Relaxed surfaces of TcMgSc8In22S48 (R3)

Miller indices refer to the conventional cell with roughly a = 13.1 Å, c = 35.3 Å. A slab's termination, or an adsorbate's site, needn't be the most stable one. Unless it was free, the lattice is the bulk crystal's, which may come from another functional.

A (0001) slab (22 In, 1 Mg, 48 S, 8 Sc and 1 Tc atoms, net moment 3 μB), relaxed in r2SCAN with the first 32 atoms held:
80
Lattice="13.1021 0 0 -6.5511 11.3468 0 0 0 25.9386" pbc="T T F"
S -0.878 1.904 11.504
S 5.546 2.083 11.479
S 1.977 3.807 11.46
S 8.525 3.761 11.479
S -1 5.461 11.455
S 5.582 5.502 11.479
S -4.243 7.731 11.46
S 2.322 7.75 11.455
S -1.322 9.483 11.455
S 5.341 9.635 11.504
S -4.463 11.155 11.504
S 2.266 11.155 11.46
In 6.537 0.022 12.631
In 3.301 5.675 12.631
In 9.815 5.651 12.631
Tc 0 0 12.779
In 0.017 3.787 13.327
In -3.28 9.438 13.327
In 3.263 9.469 13.327
In 6.551 3.782 13.387
S 11.188 0.035 14.325
S 0.988 1.641 14.325
S 7.478 9.671 14.325
S 4.53 0.036 14.398
S 7.608 1.702 14.425
S 4.221 3.907 14.425
S 10.806 3.905 14.398
S 1.285 5.721 14.401
S 7.825 5.738 14.425
S -2.239 7.374 14.401
S 4.318 7.406 14.398
S 0.954 9.599 14.401
S 7.794 2.006 8.436
S 4.391 3.594 8.436
S 7.468 5.747 8.436
S 0.915 5.752 8.437
S -2.027 7.679 8.437
S 1.112 9.263 8.437
S 4.159 0.083 8.479
S 10.789 0.087 8.476
S 1.232 1.959 8.476
S 10.951 3.56 8.479
S 4.544 7.704 8.479
S 7.632 9.3 8.476
In 6.536 0.003 8.857
In 3.285 5.685 8.857
In 9.832 5.659 8.857
In 0 0 9.263
Sc 0.033 3.769 9.727
Sc 6.551 3.782 9.739
Sc -3.304 9.434 9.727
Sc 3.271 9.491 9.727
In 3.252 1.917 10.11
In 9.816 1.858 10.11
In 0 7.565 10.109
In 6.585 7.572 10.11
Sc 0 7.565 15.731
Sc 3.226 1.826 15.759
Sc 9.908 1.881 15.759
Sc 6.519 7.64 15.759
Mg 0 0 16.182
In 6.569 0.008 16.241
In 3.273 5.654 16.241
In 9.811 5.685 16.241
In -0.053 3.77 17.145
In 6.551 3.782 17.083
In 3.312 9.416 17.145
In -3.259 9.508 17.145
S 2.165 0.234 17.42
S 8.804 0.212 17.43
S 5.232 1.804 17.446
S 11.817 1.758 17.42
S 2.332 3.617 17.43
S 8.924 3.629 17.446
S 5.498 5.914 17.446
S 8.517 7.518 17.43
S 5.671 9.355 17.42
S -1.071 5.923 17.463
S 1.957 7.458 17.463
S -0.887 9.313 17.463

A (0001) slab (22 In, 1 Mg, 48 S, 8 Sc and 1 Tc atoms, net moment 3 μB), relaxed in r2SCAN with the first 32 atoms held:
80
Lattice="13.1021 0 0 -6.5511 11.3468 0 0 0 26.0509" pbc="T T F"
S 7.478 2.107 11.432
S 4.637 3.817 11.432
S 7.539 5.423 11.432
S 0.954 2.035 11.508
S -2.021 3.818 11.505
S 1.057 5.484 11.533
S -2.33 7.69 11.533
S 4.255 7.687 11.505
S -5.266 9.503 11.508
S 1.274 9.52 11.533
S -2.233 11.188 11.505
S 4.312 11.156 11.508
Sc 0 0 12.72
Sc 6.525 0.067 12.737
Sc 9.781 5.617 12.737
Sc 3.347 5.662 12.737
Mg 6.551 3.782 13.343
In 0.011 3.789 13.355
In -3.276 9.442 13.355
In 3.264 9.462 13.355
S 1.973 0.011 14.439
S 8.523 0.046 14.413
S 12.106 1.704 14.439
S 2.329 3.942 14.413
S -1.315 5.682 14.44
S 2.288 7.366 14.44
S 8.801 7.358 14.413
S -0.972 9.645 14.44
S 5.574 9.633 14.439
S 5.581 1.734 14.455
S 8.81 3.966 14.455
S 5.262 5.647 14.455
S 2.34 0.125 8.462
S 8.867 0.122 8.468
S 11.823 1.964 8.462
S 2.223 3.607 8.468
S -1.003 5.803 8.502
S 2.027 7.577 8.502
S 8.563 7.618 8.468
S -1.024 9.314 8.502
S 5.49 9.257 8.462
S 5.418 2.113 8.605
S 8.563 3.635 8.605
S 5.672 5.598 8.605
In 0 0 9.151
In 6.565 0.034 9.285
In 3.298 5.645 9.285
In 9.791 5.669 9.285
In 0.003 3.796 9.66
In -3.265 9.446 9.66
In 3.262 9.452 9.66
Tc 6.551 3.782 9.882
In 3.251 1.899 10.139
In 9.832 1.865 10.139
In 6.571 7.582 10.139
In 0 7.565 10.172
In 3.311 1.894 15.957
In 9.807 1.92 15.957
In 6.536 7.532 15.957
In 0 7.565 15.95
In 0 0 16.446
In 6.543 0.036 16.418
Sc -0.02 3.776 16.42
Sc 6.551 3.782 16.353
In 9.8 5.648 16.418
In 3.31 5.663 16.418
Sc 3.291 9.442 16.42
Sc -3.271 9.476 16.42
S 1.018 5.734 17.443
S -2.095 7.598 17.443
S 1.077 9.362 17.443
S 4.279 0.067 17.495
S 10.82 0.076 17.459
S 1.207 1.939 17.459
S 7.74 1.953 17.481
S 4.373 3.667 17.481
S 10.904 3.673 17.495
S 7.54 5.726 17.481
S 4.469 7.607 17.495
S 7.627 9.332 17.459
